Relaxed structures from a DFT study of interstitial H in amorphous In-Ga-Zn oxide (In:Ga:Zn = 2:1:2)

They can include metastable forms and reference structures, such as a clean host or a free molecule. Learned potentials proposed many of the starting structures, and made any amorphous part.

A periodic cell (Ga14HIn28O91Zn28, charge +1), relaxed in r2SCAN:
162
Lattice="12.6937 0 0 0 12.6937 0 0 0 12.6937" pbc="T T T"
Zn 12.208 4.344 0.128
O 10.033 0.349 0.172
In 10.472 9.137 0.247
O 3.939 6.288 0.33
Zn 6.829 10.055 0.307
O 8.797 10.562 0.377
Ga 5.676 6.71 0.501
O 6.945 8.179 0.546
O 0.373 12.536 0.564
O 2.791 1.73 1.237
In 2.736 4.728 1.165
O 1.973 8.661 1.245
In 1.143 10.6 1.224
Ga 4.617 2.049 1.395
O 5.846 11.329 1.424
In 11.576 1.149 1.493
Ga 9.11 11.992 1.525
O 4.663 3.865 1.554
In 8.16 2.84 1.746
In 12.465 7.315 1.68
O 11.924 5.104 1.843
O 11.99 9.716 1.75
O 10.074 7.832 1.879
O 7.978 0.767 2.031
In 8.187 7.11 2.067
O 1.688 6.341 2.178
O 6.261 6.253 2.206
O 10.159 2.67 2.374
In 4.147 10.752 2.503
O 4.394 8.731 2.621
O 10.618 12.174 2.69
O 5.183 1.008 2.775
Ga 2.758 7.791 2.784
O 2.222 11.336 2.898
Ga 6.574 12.379 2.897
O 2.201 3.791 3.042
Ga 10.722 4.32 3.006
In 1.953 1.737 3.11
O 8.114 11.291 3.111
O 7.148 3.704 3.224
O 9.298 5.521 3.195
O 12.66 1.48 3.258
In 5.268 4.716 3.428
Zn 11.35 10.403 3.458
O 7.593 8.262 3.73
In 0.89 5.205 3.767
O 12.265 7.075 3.759
O 3.831 6.42 3.907
Zn 10.325 7.281 3.939
In 5.633 7.688 3.949
In 9.333 0.484 4.027
O 5.249 11.484 4.18
O 2.018 8.569 4.389
O 11.869 4.123 4.546
O 10.289 9.145 4.649
In 8.397 9.927 4.636
O 7.31 0.843 4.716
Zn 1.863 10.703 4.739
In 4.73 0.816 4.833
Zn 6.991 2.745 4.845
O 2.667 0.956 4.9
O 5.023 3.009 4.866
Zn 8.243 5.408 4.906
Zn 12.095 2.044 5.019
O 6.368 5.885 5.007
Zn 0.088 8.478 5.041
O 12.58 10.525 5.041
O 10.19 1.935 5.165
O 9.478 11.798 5.637
O 9.883 6.205 5.681
O 1.241 5.792 5.753
In 3.014 7.315 5.835
O 4.955 8.347 5.951
O 8.05 3.77 6.128
O 7.12 10.497 6.17
Zn 4.143 3.786 6.333
In 11.803 5.435 6.308
O 2.978 10.889 6.292
In 5.003 10.547 6.406
Ga 1.883 1.485 6.503
O 2.207 3.3 6.514
O 0.127 1.014 6.561
Ga 9.586 2.809 6.588
O 11.961 7.627 6.602
In 11.231 11.163 6.632
In 7.594 12.579 6.576
O 5.43 0.156 6.704
Zn 6.168 6.902 6.699
O 3.691 5.614 6.986
In 9.958 7.744 7.101
O 7.866 7.866 7.173
O 10.811 3.863 7.412
Ga 1.909 4.915 7.379
O 2.035 8.215 7.508
O 8.509 1.704 7.705
O 10.007 9.721 7.847
Zn 2.024 10.279 7.861
O 5.107 3.125 7.971
In 7.127 3.549 8.044
O 2.598 1.024 8.139
Zn 4.532 1.151 8.104
In 7.806 9.763 8.119
O 0.15 10.832 8.117
O 6.519 5.599 8.168
Zn 0.348 7.58 8.179
O 0.378 5.583 8.265
O 10.857 12.493 8.378
Zn 0.112 0.146 8.457
O 8.076 11.88 8.498
O 5.809 10.594 8.56
Zn 7.878 6.743 8.942
Ga 9.414 0.671 9.034
In 4.608 5.269 9.011
O 9.856 6.47 9.005
O 2.684 4.47 9.182
Zn 2.148 2.517 9.337
Zn 2.826 7.939 9.268
Zn 11.351 10.053 9.298
In 10.414 4.279 9.403
O 4.603 7.286 9.373
O 3.117 9.92 9.461
O 8.336 4.033 9.637
O 5.633 0.896 9.699
O 0.362 3.194 9.748
O 12.021 8.212 9.696
O 7.286 8.489 9.798
Ga 6.705 12.086 9.792
In 5.248 9.198 10.049
O 10.386 2.116 10.089
In 1.036 5.175 10.389
O 0.407 0.46 10.463
O 8.377 0.354 10.615
Ga 10.871 7.032 10.639
Ga 12.132 2.026 10.767
O 5.35 3.855 10.773
O 1.862 7.153 10.776
O 3.086 1.923 10.936
O 11.499 5.262 10.938
Ga 4.898 2.012 10.959
O 10.878 10.568 11.143
Zn 0.573 8.539 11.231
Zn 7.427 4.369 11.292
Zn 2.95 10.458 11.28
O 6.296 11.065 11.279
Zn 7.715 7.639 11.481
O 9.55 7.876 11.542
Zn 9.346 11.649 11.482
Zn 12.378 11.689 11.533
H 5.018 4.339 11.551
Zn 9.242 1.789 11.741
O 6.705 6.014 11.809
O 1.039 10.289 11.766
O 4.325 9.104 11.909
In 2.001 0.766 12.251
O 1.387 4.54 12.339
O 12.007 7.656 12.394
Zn 2.968 7.81 12.389
O 11.989 2.444 12.544
O 8.356 3.255 12.492
Zn 5.155 12.164 12.457
O 5.486 1.414 12.588
O 3.259 11.821 12.61

A periodic cell (Ga14HIn28O91Zn28, charge +1), relaxed in HSE06:
162
Lattice="12.6937 0 0 0 12.6937 0 0 0 12.6937" pbc="T T T"
Zn 12.229 4.326 0.125
O 10.031 0.363 0.188
In 10.484 9.145 0.24
O 3.966 6.294 0.334
Zn 6.832 10.07 0.31
O 8.813 10.57 0.392
Ga 5.706 6.695 0.502
O 6.948 8.188 0.56
O 0.387 12.527 0.556
In 2.726 4.785 1.175
O 2.06 8.698 1.227
In 1.155 10.581 1.212
O 2.806 1.675 1.29
Ga 4.614 2.057 1.42
O 5.833 11.335 1.437
In 11.583 1.144 1.489
Ga 9.117 11.998 1.537
O 4.616 3.87 1.592
In 12.388 7.285 1.691
O 12.006 9.706 1.741
In 8.186 2.819 1.751
O 11.898 5.119 1.818
O 10.067 7.842 1.863
O 7.997 0.763 2.057
In 8.189 7.135 2.084
O 6.286 6.25 2.204
O 1.654 6.384 2.18
O 10.181 2.702 2.344
In 4.16 10.737 2.529
O 4.404 8.733 2.664
O 10.614 12.178 2.7
O 5.231 1.043 2.795
Ga 2.754 7.811 2.778
O 2.233 11.289 2.887
Ga 6.577 12.383 2.904
O 2.125 3.822 2.997
Ga 10.721 4.341 3.002
In 1.935 1.785 3.125
O 8.111 11.29 3.12
O 12.659 1.472 3.249
O 7.165 3.701 3.206
O 9.306 5.549 3.211
In 5.295 4.718 3.422
Zn 11.349 10.392 3.447
O 7.579 8.259 3.743
In 0.879 5.242 3.774
O 12.236 7.071 3.766
O 3.832 6.41 3.894
Zn 10.303 7.287 3.984
In 5.628 7.671 3.956
In 9.333 0.446 4.054
O 5.25 11.505 4.178
O 2.009 8.547 4.395
O 11.863 4.142 4.538
O 10.262 9.162 4.631
In 8.374 9.924 4.636
O 7.332 0.836 4.733
Zn 1.851 10.675 4.731
In 4.726 0.821 4.826
Zn 6.993 2.735 4.824
O 2.676 1 4.892
O 5.031 3.018 4.857
Zn 8.245 5.396 4.911
Zn 12.086 2.036 5.008
O 6.368 5.882 5.003
O 12.563 10.499 5.048
Zn 0.083 8.455 5.058
O 10.182 1.927 5.152
O 9.871 6.201 5.715
O 9.466 11.776 5.654
O 1.224 5.802 5.752
In 3.018 7.315 5.827
O 4.949 8.342 5.944
O 8.05 3.754 6.124
O 7.107 10.492 6.168
Zn 4.154 3.795 6.328
In 11.794 5.428 6.307
O 2.983 10.867 6.279
In 4.997 10.542 6.416
Ga 1.902 1.515 6.508
O 2.219 3.325 6.493
O 0.151 1.06 6.566
Ga 9.585 2.796 6.581
O 11.927 7.613 6.614
In 11.197 11.094 6.631
In 7.578 12.566 6.577
O 5.429 0.159 6.687
Zn 6.169 6.905 6.694
O 3.685 5.625 6.978
In 9.94 7.704 7.16
O 7.857 7.872 7.19
O 10.788 3.869 7.414
Ga 1.911 4.921 7.371
O 2.025 8.193 7.499
O 8.511 1.7 7.699
Zn 2.01 10.26 7.844
O 9.988 9.693 7.859
O 5.135 3.136 7.96
In 7.14 3.564 8.034
O 2.639 1.065 8.127
Zn 4.568 1.162 8.104
In 7.791 9.765 8.118
O 0.125 10.818 8.098
O 6.513 5.595 8.166
Zn 0.34 7.555 8.173
O 0.379 5.565 8.257
O 10.83 12.48 8.335
Zn 0.071 0.14 8.42
O 5.802 10.575 8.546
O 8.05 11.879 8.494
Ga 9.418 0.671 9.016
In 4.605 5.267 8.991
O 9.827 6.463 9.027
Zn 7.841 6.758 8.957
O 2.692 4.479 9.173
Zn 2.835 7.935 9.257
Zn 11.346 10.03 9.305
Zn 2.16 2.515 9.354
In 10.394 4.279 9.402
O 4.609 7.274 9.365
O 3.114 9.91 9.434
O 8.329 4.018 9.638
O 5.628 0.9 9.726
O 12.018 8.192 9.7
O 0.383 3.199 9.768
O 7.282 8.502 9.81
Ga 6.722 12.107 9.814
In 5.243 9.189 10.02
O 10.399 2.12 10.079
O 0.391 0.459 10.426
In 1.047 5.17 10.386
O 8.407 0.346 10.598
Ga 10.869 7.024 10.647
Ga 12.143 2.023 10.759
O 5.34 3.858 10.776
O 1.868 7.145 10.764
O 11.494 5.256 10.916
O 3.076 1.938 10.971
Ga 4.887 2.018 10.979
O 10.896 10.575 11.147
Zn 0.571 8.511 11.241
Zn 7.417 4.353 11.3
Zn 2.951 10.457 11.253
O 6.318 11.09 11.288
H 4.991 4.347 11.537
Zn 7.727 7.67 11.502
O 9.564 7.897 11.536
Zn 9.37 11.656 11.504
Zn 12.421 11.681 11.512
Zn 9.249 1.79 11.726
O 6.744 6.021 11.817
O 1.051 10.264 11.765
O 4.344 9.116 11.865
In 2.013 0.772 12.282
O 1.4 4.566 12.341
O 12.001 7.649 12.406
Zn 3.007 7.817 12.375
O 12.02 2.425 12.54
O 8.327 3.221 12.499
O 3.265 11.839 12.548
Zn 5.157 12.174 12.465
O 5.47 1.432 12.606

A periodic cell (Ga14HIn28O91Zn28, charge -1), relaxed in r2SCAN:
162
Lattice="12.6937 0 0 0 12.6937 0 0 0 12.6937" pbc="T T T"
Zn 12.131 4.292 0.047
O 10.049 0.299 0.226
O 3.873 6.292 0.235
In 10.509 9.135 0.284
Ga 5.634 6.619 0.397
Zn 6.911 9.849 0.412
O 8.806 10.568 0.454
O 0.418 12.59 0.6
H 7.868 8.337 0.911
In 2.732 4.718 1.086
In 1.22 10.617 1.149
O 2.841 1.782 1.219
O 2.287 8.819 1.2
Ga 4.689 2.05 1.366
O 5.913 11.244 1.418
In 11.584 1.167 1.471
O 4.674 3.873 1.528
Ga 9.125 11.991 1.606
In 8.172 2.824 1.743
In 12.376 7.22 1.667
O 12.051 9.79 1.726
O 11.921 5.073 1.764
O 10.232 7.716 1.891
In 8.275 6.936 2.014
O 7.979 0.748 2.131
O 1.68 6.417 2.084
O 6.198 6.377 2.164
O 10.197 2.705 2.284
In 4.151 10.754 2.471
O 4.469 8.766 2.722
O 5.143 0.951 2.764
Ga 2.818 7.81 2.76
O 2.248 11.392 2.847
O 10.621 12.245 2.764
Ga 6.55 12.329 2.925
O 2.246 3.852 3.014
Ga 10.744 4.327 2.968
O 0.039 1.636 3.112
In 2.042 1.781 3.107
O 7.09 3.648 3.191
O 9.277 5.447 3.209
O 8.137 11.284 3.224
In 5.238 4.715 3.398
Zn 11.433 10.507 3.441
In 0.966 5.277 3.751
O 12.297 7.047 3.779
O 7.76 8.134 3.777
O 3.816 6.409 3.859
Zn 10.339 7.296 3.94
In 5.739 7.655 3.922
In 9.244 0.444 4.131
O 5.26 11.461 4.166
O 2.011 8.547 4.375
O 11.905 4.19 4.49
O 10.415 9.173 4.558
Zn 1.895 10.693 4.646
In 8.502 9.85 4.696
Zn 11.979 2.171 4.788
O 4.966 2.967 4.831
In 4.741 0.762 4.925
O 7.203 0.845 4.852
O 2.657 0.962 4.909
Zn 6.948 2.791 4.882
O 10.063 2.093 5.023
Zn 8.275 5.436 4.996
O 6.377 5.822 4.953
Zn 0.018 8.565 5.009
O 12.647 10.634 5.014
O 1.28 5.824 5.746
O 9.937 6.252 5.672
In 3.031 7.283 5.814
O 9.585 11.907 5.788
O 4.987 8.234 5.894
O 7.184 10.472 6.147
O 12.634 0.968 6.18
O 8.014 3.769 6.192
O 3.038 10.778 6.167
In 11.842 5.478 6.296
Ga 1.679 1.498 6.414
Zn 4.114 3.695 6.356
In 5.054 10.367 6.351
O 2.11 3.286 6.504
Ga 9.559 2.812 6.584
O 12.033 7.674 6.611
In 11.582 11.767 6.612
Zn 6.181 6.807 6.689
In 7.524 12.527 6.678
O 5.303 12.626 6.805
O 3.693 5.59 6.971
O 7.893 7.777 7.09
In 10.016 7.796 7.135
O 10.829 3.859 7.356
Ga 1.929 4.926 7.377
O 8.553 1.638 7.72
O 2.205 8.191 7.699
Zn 2.094 10.157 7.717
O 5.091 3.136 7.925
O 9.856 9.674 7.934
O 0.242 10.836 8.041
O 2.317 0.999 8.064
O 6.56 5.553 8.116
In 7.736 9.643 8.136
In 7.095 3.481 8.157
O 0.375 5.604 8.229
Zn 0.393 7.621 8.218
Zn 4.109 0.006 8.389
O 5.636 10.053 8.431
O 7.922 11.792 8.59
O 10.886 12.319 8.599
Zn 7.973 6.596 8.884
Zn 1.119 12.34 8.938
Ga 9.466 0.625 9.049
O 9.972 6.468 8.963
In 4.696 5.036 9.069
O 2.866 11.355 9.147
O 2.666 4.46 9.16
Zn 11.222 10.254 9.195
Zn 2.208 2.546 9.267
In 10.46 4.303 9.357
Zn 2.988 7.706 9.41
O 8.396 4.142 9.636
O 4.712 6.991 9.645
O 5.468 0.672 9.711
O 0.362 3.175 9.666
O 12.006 8.341 9.656
O 7.448 8.283 9.803
O 10.41 2.098 9.983
Ga 6.834 12.206 10.024
In 5.47 8.925 10.235
In 1.013 5.113 10.386
O 5.637 3.718 10.548
O 0.514 0.449 10.627
Ga 12.157 1.974 10.636
Ga 10.917 7.097 10.594
O 8.428 0.395 10.665
O 1.712 7.055 10.747
O 3.124 1.887 10.847
Ga 4.956 2.062 10.853
O 11.514 5.29 10.924
O 3.496 9.05 10.871
Zn 2.83 10.81 10.972
Zn 0.59 8.608 11.155
O 10.86 10.579 11.18
Zn 7.341 4.269 11.326
O 6.319 10.965 11.277
Zn 9.339 11.646 11.55
Zn 7.779 7.582 11.589
O 9.612 7.882 11.573
O 1.022 10.369 11.692
Zn 12.291 11.726 11.658
Zn 9.515 1.867 11.791
In 2.081 0.792 12.263
O 1.347 4.345 12.319
O 7.162 5.898 12.324
Zn 2.948 7.848 12.306
O 5.934 8.342 12.314
O 11.71 2.428 12.384
O 12.082 7.721 12.382
O 5.468 1.376 12.527
O 8.367 3.154 12.484
Zn 5.207 12.119 12.46
O 3.294 11.777 12.61

A periodic cell (Ga14HIn28O91Zn28, charge -1), relaxed in HSE06:
162
Lattice="12.6937 0 0 0 12.6937 0 0 0 12.6937" pbc="T T T"
Zn 12.146 4.293 0.046
O 10.042 0.307 0.24
O 3.884 6.308 0.262
In 10.518 9.127 0.281
Ga 5.648 6.631 0.388
Zn 6.901 9.895 0.374
O 8.813 10.564 0.472
O 0.423 12.581 0.605
H 7.909 8.281 0.841
In 2.724 4.758 1.099
In 1.224 10.598 1.148
O 2.286 8.809 1.198
O 2.844 1.728 1.255
Ga 4.676 2.052 1.389
O 5.9 11.259 1.431
In 11.584 1.16 1.469
O 4.63 3.87 1.568
Ga 9.128 11.991 1.618
In 8.191 2.804 1.746
In 12.364 7.216 1.672
O 12.047 9.812 1.715
O 11.903 5.092 1.752
O 10.237 7.741 1.9
In 8.282 6.984 2.049
O 7.991 0.746 2.146
O 1.667 6.428 2.102
O 6.224 6.38 2.15
O 10.207 2.728 2.273
In 4.172 10.743 2.5
O 4.461 8.762 2.735
O 5.177 0.978 2.786
Ga 2.814 7.811 2.76
O 2.265 11.339 2.837
O 10.612 12.25 2.774
Ga 6.554 12.34 2.93
O 2.175 3.863 2.982
Ga 10.74 4.349 2.96
O 0.032 1.616 3.106
In 2.022 1.813 3.115
O 7.108 3.646 3.174
O 9.285 5.481 3.214
O 8.135 11.291 3.235
In 5.274 4.72 3.389
Zn 11.424 10.499 3.44
In 0.95 5.294 3.759
O 3.83 6.398 3.848
O 12.296 7.058 3.776
O 7.719 8.173 3.762
In 5.722 7.643 3.914
Zn 10.35 7.304 3.959
In 9.246 0.421 4.151
O 5.266 11.478 4.166
O 2.015 8.522 4.386
O 11.893 4.204 4.486
O 10.383 9.181 4.561
Zn 1.892 10.667 4.641
In 8.482 9.854 4.695
Zn 11.968 2.172 4.769
O 4.977 2.973 4.831
In 4.739 0.764 4.923
O 7.222 0.839 4.87
O 2.666 0.992 4.897
Zn 6.952 2.779 4.86
O 6.391 5.828 4.94
O 10.06 2.077 5.021
Zn 8.287 5.426 4.996
Zn 0.023 8.555 5.028
O 12.643 10.62 5.014
O 1.268 5.82 5.743
O 9.939 6.253 5.69
In 3.037 7.276 5.811
O 9.6 11.905 5.801
O 4.982 8.23 5.878
O 7.181 10.475 6.15
O 12.648 0.974 6.165
O 8.022 3.755 6.18
O 3.052 10.759 6.152
In 11.836 5.473 6.304
Ga 1.688 1.507 6.41
Zn 4.124 3.703 6.356
In 5.056 10.355 6.364
O 2.12 3.289 6.502
Ga 9.563 2.801 6.579
O 12.014 7.661 6.617
In 11.597 11.787 6.604
Zn 6.184 6.81 6.68
In 7.518 12.521 6.684
O 5.299 12.625 6.796
O 3.683 5.597 6.962
O 7.889 7.786 7.094
In 10.006 7.789 7.148
O 10.815 3.86 7.361
Ga 1.932 4.923 7.372
O 8.564 1.632 7.713
O 2.201 8.192 7.693
Zn 2.092 10.162 7.704
O 5.116 3.156 7.92
O 9.833 9.645 7.964
O 0.24 10.855 8.027
O 2.319 1.01 8.06
In 7.107 3.502 8.127
O 6.559 5.556 8.116
In 7.728 9.645 8.143
O 0.379 5.591 8.217
Zn 0.395 7.605 8.211
Zn 4.111 0.012 8.391
O 5.631 10.005 8.422
O 7.888 11.789 8.586
O 10.875 12.317 8.577
Zn 7.953 6.624 8.88
Zn 1.126 12.349 8.94
Ga 9.483 0.642 9.042
O 9.95 6.456 8.96
In 4.704 5.022 9.079
O 2.862 11.357 9.135
O 2.671 4.465 9.153
Zn 11.212 10.258 9.188
Zn 2.213 2.548 9.283
In 10.435 4.302 9.355
Zn 2.991 7.695 9.401
O 8.388 4.096 9.629
O 4.711 6.975 9.631
O 12.004 8.327 9.649
O 5.459 0.674 9.734
O 0.38 3.178 9.691
O 7.453 8.295 9.819
O 10.427 2.102 9.988
Ga 6.844 12.23 10.034
In 5.477 8.889 10.23
In 1.02 5.113 10.381
O 0.513 0.45 10.632
O 8.456 0.386 10.648
Ga 12.169 1.979 10.65
O 5.598 3.716 10.564
Ga 10.911 7.089 10.569
O 1.71 7.053 10.733
O 3.109 1.883 10.872
Ga 4.936 2.061 10.873
O 11.512 5.289 10.895
O 3.515 9.037 10.858
Zn 2.83 10.788 10.956
Zn 0.572 8.591 11.158
O 10.87 10.583 11.183
Zn 7.321 4.238 11.321
O 6.332 10.998 11.286
Zn 7.802 7.58 11.609
O 9.635 7.886 11.562
Zn 9.353 11.644 11.569
O 1.032 10.349 11.698
Zn 12.315 11.712 11.662
Zn 9.511 1.865 11.785
O 7.115 5.896 12.246
In 2.083 0.779 12.282
O 1.357 4.385 12.324
Zn 2.958 7.85 12.301
O 5.942 8.363 12.322
O 11.726 2.425 12.396
O 12.086 7.719 12.404
O 5.451 1.392 12.546
O 8.344 3.129 12.492
Zn 5.197 12.134 12.469
O 3.293 11.782 12.57

A periodic cell (Ga14HIn28O91Zn28, charge -1), relaxed in r2SCAN:
162
Lattice="12.6937 0 0 0 12.6937 0 0 0 12.6937" pbc="T T T"
O 9.985 0.416 0.134
Zn 12.183 4.388 0.053
In 10.468 9.166 0.174
Zn 6.875 9.92 0.2
O 7.161 8.007 0.36
O 8.8 10.589 0.361
Ga 5.428 7.151 0.512
O 0.406 12.607 0.566
O 3.671 6.722 1.022
O 2.803 1.742 1.193
In 2.669 4.853 1.208
Ga 4.626 2.093 1.321
O 2.454 9.127 1.31
In 1.104 10.704 1.266
O 5.814 11.23 1.316
In 11.542 1.205 1.43
O 4.604 3.927 1.436
Ga 9.081 12.029 1.497
In 8.074 2.822 1.631
In 12.175 7.231 1.721
O 11.989 9.735 1.716
O 11.776 5.074 1.772
O 10.047 7.789 1.769
O 7.897 0.752 1.995
In 8.171 6.981 2.001
O 6.18 6.344 2.132
O 1.463 6.515 2.157
O 10.072 2.655 2.324
In 4.061 10.645 2.376
Ga 2.913 7.719 2.639
O 5.157 1.021 2.703
O 10.573 12.239 2.664
O 4.572 8.732 2.789
Ga 6.474 12.298 2.79
O 2.238 11.518 2.898
O 2.099 3.814 2.977
Ga 10.62 4.298 2.989
In 1.964 1.698 3.065
O 7.072 3.659 3.139
O 8.081 11.311 3.109
O 12.656 1.528 3.157
O 9.223 5.509 3.257
In 5.24 4.748 3.354
Zn 11.35 10.501 3.406
In 0.83 5.257 3.729
O 12.118 7.001 3.829
O 7.76 8.159 3.753
O 3.782 6.38 3.861
In 9.227 0.553 3.996
Zn 10.172 7.265 4.003
In 5.761 7.646 4.051
O 5.208 11.486 4.07
O 1.976 8.549 4.299
O 11.826 4.128 4.469
O 10.371 9.159 4.505
In 8.492 9.932 4.598
Zn 1.915 10.634 4.654
In 4.791 0.847 4.815
O 7.247 0.904 4.788
O 4.951 3.066 4.782
O 2.707 1.117 4.924
Zn 11.982 2.111 4.864
Zn 6.942 2.85 4.874
Zn 12.675 8.523 4.969
O 12.623 10.593 4.961
O 10.076 2.053 5.097
Zn 8.186 5.455 5.098
O 6.306 5.841 5.053
O 9.582 11.873 5.605
O 9.868 6.184 5.733
In 2.982 7.291 5.714
O 1.229 5.645 5.757
O 4.946 8.295 5.969
O 7.201 10.418 6.131
O 3.023 10.82 6.217
O 0.019 0.906 6.26
O 7.954 3.775 6.253
In 11.821 5.431 6.263
In 5.062 10.473 6.285
Zn 4.234 3.772 6.418
Ga 1.765 1.435 6.484
In 11.523 11.628 6.509
Ga 9.516 2.847 6.613
O 11.968 7.605 6.571
In 7.619 12.524 6.575
O 5.396 12.628 6.648
O 3.731 5.618 6.838
Zn 5.87 6.727 6.912
O 2.235 3.169 7.031
O 7.816 7.65 7.248
In 9.958 7.699 7.178
O 10.904 3.813 7.332
Ga 2.047 4.999 7.442
O 2.086 8.169 7.476
O 8.587 1.594 7.686
O 5.148 2.607 7.651
O 9.95 9.662 7.842
Zn 2.129 10.179 7.776
O 2.347 0.733 8.122
Zn 4.393 0.827 8.073
Zn 0.353 7.631 8.137
In 7.809 9.599 8.125
O 0.28 10.796 8.051
In 6.962 3.367 8.272
O 6.377 5.427 8.278
O 0.515 5.65 8.329
O 5.849 10.479 8.539
O 8.137 11.782 8.477
O 11.051 12.441 8.477
Zn 0.524 12.615 8.695
Ga 9.505 0.592 8.997
O 10.002 6.425 8.957
Zn 7.888 6.519 8.978
Zn 2.29 2.633 9.153
O 4.682 7.338 9.207
Zn 2.876 7.859 9.22
Zn 11.288 10.147 9.179
In 10.553 4.275 9.33
O 2.886 4.655 9.297
O 8.517 3.998 9.489
O 3.191 9.85 9.502
O 5.449 0.586 9.71
O 0.47 3.212 9.721
In 4.824 5.35 9.75
O 12.078 8.297 9.661
Ga 6.701 11.946 9.69
O 7.332 8.388 9.873
O 10.473 2.075 10.052
In 5.352 9.122 10.12
O 5.898 3.551 10.306
In 1.124 5.212 10.396
O 8.38 0.375 10.543
O 0.515 0.473 10.578
Ga 10.933 7.064 10.568
Ga 12.204 2.053 10.719
O 3.188 2.025 10.794
Ga 5.038 2.031 10.824
O 1.967 7.245 10.843
O 11.588 5.293 10.91
O 10.887 10.646 11.093
Zn 2.808 10.703 11.07
Zn 7.666 4.68 11.16
Zn 0.571 8.592 11.202
O 6.325 10.972 11.24
Zn 7.913 7.189 11.384
O 9.629 8.005 11.383
Zn 9.322 11.686 11.46
Zn 9.193 1.868 11.614
Zn 12.33 11.743 11.625
O 1.031 10.335 11.776
O 5.36 5.705 11.891
O 4.746 8.637 12.091
In 2.061 0.889 12.159
O 1.399 4.597 12.346
O 8.337 3.346 12.404
H 5.218 4.912 12.444
O 12.056 7.688 12.392
Zn 2.912 7.997 12.414
O 3.317 11.902 12.391
Zn 5.241 12.193 12.365
O 5.503 1.441 12.525
O 12.055 2.476 12.495

A periodic cell (Ga14HIn28O91Zn28, charge -1), relaxed in HSE06:
162
Lattice="12.6937 0 0 0 12.6937 0 0 0 12.6937" pbc="T T T"
Zn 12.195 4.392 0.039
O 10 0.425 0.146
In 10.472 9.162 0.171
Zn 6.895 9.937 0.2
O 7.149 8.02 0.372
O 8.821 10.603 0.378
Ga 5.423 7.142 0.499
O 0.422 12.594 0.576
O 3.675 6.729 1.049
O 2.809 1.715 1.224
In 2.663 4.884 1.216
Ga 4.623 2.095 1.334
O 2.444 9.109 1.308
In 1.111 10.684 1.27
O 5.817 11.235 1.33
In 11.555 1.212 1.422
O 4.573 3.924 1.465
Ga 9.1 12.046 1.506
In 8.103 2.815 1.641
O 11.765 5.109 1.74
In 12.166 7.24 1.719
O 11.985 9.752 1.711
O 10.034 7.803 1.763
O 7.917 0.755 2.009
In 8.16 7.014 2.009
O 6.184 6.348 2.124
O 1.454 6.53 2.169
O 10.1 2.696 2.283
In 4.08 10.65 2.395
O 5.186 1.036 2.711
Ga 2.905 7.726 2.65
O 10.575 12.259 2.679
O 4.545 8.746 2.83
Ga 6.488 12.309 2.796
O 2.249 11.456 2.9
O 2.064 3.854 2.964
Ga 10.622 4.334 2.955
O 12.667 1.54 3.135
In 1.958 1.77 3.077
O 7.083 3.655 3.128
O 8.092 11.323 3.127
O 9.22 5.531 3.239
In 5.26 4.751 3.345
Zn 11.344 10.502 3.408
In 0.822 5.293 3.739
O 7.722 8.182 3.744
O 12.106 7.018 3.818
O 3.79 6.38 3.867
In 9.228 0.518 4.026
Zn 10.168 7.277 4.004
In 5.743 7.637 4.043
O 5.216 11.502 4.066
O 1.965 8.518 4.329
O 11.813 4.154 4.44
O 10.341 9.172 4.492
In 8.472 9.927 4.597
Zn 1.913 10.599 4.658
In 4.785 0.844 4.805
O 7.259 0.891 4.798
Zn 11.962 2.129 4.823
O 4.951 3.067 4.768
O 2.709 1.145 4.91
Zn 6.936 2.833 4.86
O 6.313 5.843 5.035
Zn 12.663 8.515 4.992
O 12.615 10.588 4.972
O 10.062 2.061 5.069
Zn 8.19 5.427 5.069
O 9.605 11.877 5.633
O 9.85 6.194 5.728
In 3.001 7.295 5.727
O 1.187 5.628 5.765
O 4.953 8.296 5.963
O 7.202 10.422 6.133
O 0.024 0.929 6.221
O 7.951 3.76 6.245
In 11.791 5.425 6.242
O 3.04 10.789 6.213
In 5.07 10.472 6.286
Zn 4.23 3.769 6.409
Ga 1.767 1.446 6.478
In 11.564 11.684 6.497
Ga 9.51 2.836 6.6
O 11.935 7.583 6.578
In 7.62 12.517 6.58
O 5.395 12.626 6.63
O 3.702 5.613 6.823
Zn 5.912 6.731 6.891
O 2.239 3.17 7.026
In 9.934 7.674 7.199
O 10.882 3.825 7.323
O 7.8 7.658 7.259
Ga 2.034 4.993 7.437
O 2.08 8.15 7.486
O 5.17 2.606 7.629
O 8.612 1.57 7.663
Zn 2.138 10.157 7.775
O 9.915 9.614 7.883
O 0.292 10.809 8.04
O 2.352 0.741 8.107
Zn 4.415 0.832 8.067
Zn 0.341 7.603 8.129
In 7.801 9.599 8.134
In 6.955 3.383 8.268
O 6.37 5.425 8.278
O 0.528 5.641 8.346
O 5.847 10.471 8.543
O 8.118 11.781 8.475
O 11.057 12.432 8.464
Zn 0.561 12.6 8.721
Ga 9.518 0.589 8.985
O 9.977 6.404 8.957
Zn 7.853 6.542 9.001
Zn 2.302 2.639 9.167
O 4.686 7.328 9.225
Zn 2.885 7.856 9.229
Zn 11.278 10.145 9.166
In 10.531 4.269 9.322
O 2.897 4.657 9.299
O 8.518 3.917 9.489
O 3.204 9.846 9.503
O 5.46 0.591 9.712
O 0.495 3.211 9.737
O 12.063 8.283 9.653
Ga 6.692 11.934 9.687
In 4.827 5.348 9.756
O 7.332 8.409 9.882
O 10.503 2.077 10.047
In 5.356 9.108 10.121
O 5.874 3.549 10.295
In 1.135 5.209 10.393
O 8.419 0.362 10.53
O 0.527 0.472 10.592
Ga 10.914 7.054 10.552
Ga 12.224 2.056 10.723
O 3.187 2.006 10.808
Ga 5.034 2.028 10.829
O 1.955 7.249 10.842
O 11.579 5.288 10.885
O 10.906 10.646 11.096
Zn 2.804 10.691 11.072
Zn 7.695 4.668 11.157
Zn 0.546 8.58 11.195
O 6.328 10.98 11.244
Zn 7.917 7.19 11.407
O 9.636 8.007 11.387
Zn 9.351 11.69 11.474
Zn 9.198 1.868 11.592
Zn 12.356 11.731 11.635
O 1.042 10.314 11.785
O 5.288 5.702 11.894
O 4.739 8.622 12.077
In 2.072 0.879 12.183
O 1.411 4.63 12.348
O 8.315 3.311 12.412
H 5.19 4.905 12.439
O 12.049 7.696 12.408
Zn 2.909 7.978 12.422
O 3.324 11.907 12.372
Zn 5.243 12.195 12.375
O 5.486 1.447 12.532
O 12.091 2.473 12.498
